Relaxed crystal structures

CdAl2Te4 (I-4), relaxed in PBEsol:
{"group": "I-4", "cell": {"a": 6.149, "c": 11.732}, "sites": [["Cd", "2a", 0, 0, 0], ["Al", "2b", 0, 0, 0.5], ["Al", "2c", 0, 0.5, 0.25], ["Te", "8g", 0.2766, 0.2496, 0.1392]]}

KNaCdTe2 (P3m1), relaxed in HSEsol:
{"group": "P3m1", "cell": {"a": 4.841, "c": 8.237}, "sites": [["K", "1a", 0, 0, 0], ["Te", "1b", "1/3", "2/3", 0.2526], ["Cd", "1b", "1/3", "2/3", 0.5936], ["Na", "1c", "2/3", "1/3", 0.3477], ["Te", "1c", "2/3", "1/3", 0.7197]]}

CsNaCdTe2 (I-4m2), relaxed in HSEsol:
{"group": "I-4m2", "cell": {"a": 4.762, "c": 15.577}, "sites": [["Cs", "2a", 0, 0, 0], ["Cd", "2c", 0, 0.5, 0.25], ["Na", "2d", 0, 0.5, 0.75], ["Te", "4e", 0, 0, 0.3597]]}

CsNaCdTe2 (P3m1), relaxed in HSEsol:
{"group": "P3m1", "cell": {"a": 4.883, "c": 8.961}, "sites": [["Cs", "1a", 0, 0, 0], ["Te", "1b", "1/3", "2/3", 0.2779], ["Cd", "1b", "1/3", "2/3", 0.5909], ["Na", "1c", "2/3", "1/3", 0.3628], ["Te", "1c", "2/3", "1/3", 0.7044]]}

CsKCdTe2 (I-4m2), relaxed in HSEsol:
{"group": "I-4m2", "cell": {"a": 5.009, "c": 15.666}, "sites": [["Cs", "2a", 0, 0, 0], ["Cd", "2c", 0, 0.5, 0.25], ["K", "2d", 0, 0.5, 0.75], ["Te", "4e", 0, 0, 0.3649]]}

CsNa3CdTe3 (Pmm2), relaxed in HSEsol:
{"group": "Pmm2", "cell": {"a": 4.965, "b": 4.841, "c": 11.555}, "sites": [["Cs", "1d", 0.5, 0.5, 0], ["Te", "1a", 0, 0, 0.2208], ["Cd", "1b", 0, 0.5, 0.3573], ["Na", "1c", 0.5, 0, 0.3567], ["Te", "1d", 0.5, 0.5, 0.5054], ["Na", "1b", 0, 0.5, 0.6867], ["Na", "1c", 0.5, 0, 0.6883], ["Te", "1a", 0, 0, 0.8343]]}

Na2CdTe2 (P-4m2), relaxed in HSEsol:
{"group": "P-4m2", "cell": {"a": 4.822, "c": 7.349}, "sites": [["Cd", "1a", 0, 0, 0], ["Na", "1b", 0.5, 0.5, 0], ["Na", "1c", 0.5, 0.5, 0.5], ["Te", "2g", 0, 0.5, 0.2261]]}

KNaCdTe2 (P-4m2), relaxed in HSEsol:
{"group": "P-4m2", "cell": {"a": 4.882, "c": 8.145}, "sites": [["Cd", "1a", 0, 0, 0], ["Na", "1b", 0.5, 0.5, 0], ["K", "1c", 0.5, 0.5, 0.5], ["Te", "2g", 0, 0.5, 0.2]]}

CsNaCdTe2 (Cmme), relaxed in HSEsol:
{"group": "Cmme", "cell": {"a": 6.828, "b": 15.523, "c": 6.908}, "sites": [["Cd", "4a", 0.25, 0, 0], ["Na", "4b", 0.25, 0, 0.5], ["Cs", "4g", 0, 0.25, 0.7609], ["Te", "8m", 0, 0.1089, 0.2243]]}

CsNaCdTe2 (Cccm), relaxed in HSEsol:
{"group": "Cccm", "cell": {"a": 15.457, "b": 6.9, "c": 6.827}, "sites": [["Cd", "4a", 0, 0, 0.25], ["Na", "4b", 0, 0.5, 0.25], ["Cs", "4f", 0.25, 0.75, 0], ["Te", "8l", 0.1098, 0.2236, 0]]}

CsNaCdTe2 (Cccm), relaxed in r2SCANh:
{"group": "Cccm", "cell": {"a": 15.75, "b": 6.967, "c": 6.926}, "sites": [["Cd", "4a", 0, 0, 0.25], ["Na", "4b", 0, 0.5, 0.25], ["Cs", "4f", 0.25, 0.75, 0], ["Te", "8l", 0.1076, 0.2251, 0]]}
